Relaxed crystal structures

P2S3 (P21/c), relaxed in r2SCAN+rVV10:
{"group": "P2_1/c", "cell": {"a": 4.372, "b": 9.607, "c": 11.587, "beta": 111.59}, "sites": [["P", "4e", 0.1072, 0.3022, 0.2296], ["P", "4e", 0.3905, 0.1834, 0.015], ["S", "4e", 0.0114, 0.7096, 0.1237], ["S", "4e", 0.205, 0.1126, 0.1508], ["S", "4e", 0.3484, 0.6313, 0.9029]]}

As2Te3 (P21/c), relaxed in r2SCAN+rVV10:
{"group": "P2_1/c", "cell": {"a": 4.437, "b": 10.626, "c": 13.778, "beta": 108.23}, "sites": [["As", "4e", 0.0741, 0.168, 0.4902], ["As", "4e", 0.3263, 0.2025, 0.7647], ["Te", "4e", 0.1558, 0.6188, 0.5952], ["Te", "4e", 0.2983, 0.0781, 0.3468], ["Te", "4e", 0.4531, 0.7001, 0.3789]]}
